Relaxed crystal structures

ZnIn2SnSb4 (I-42m), relaxed in HSE06:
{"group": "I-42m", "cell": {"a": 6.436, "c": 12.885}, "sites": [["Zn", "2a", 0, 0, 0], ["In", "4d", 0, 0.5, 0.25], ["Sn", "2b", 0, 0, 0.5], ["Sb", "8i", 0.2396, 0.2396, 0.1205]]}

AgCd2GaS4 (I-42m), relaxed in HSE06:
{"group": "I-42m", "cell": {"a": 5.841, "c": 11.081}, "sites": [["Ag", "2a", 0, 0, 0], ["Cd", "4d", 0, 0.5, 0.25], ["Ga", "2b", 0, 0, 0.5], ["S", "8i", 0.2283, 0.2283, 0.3828]]}
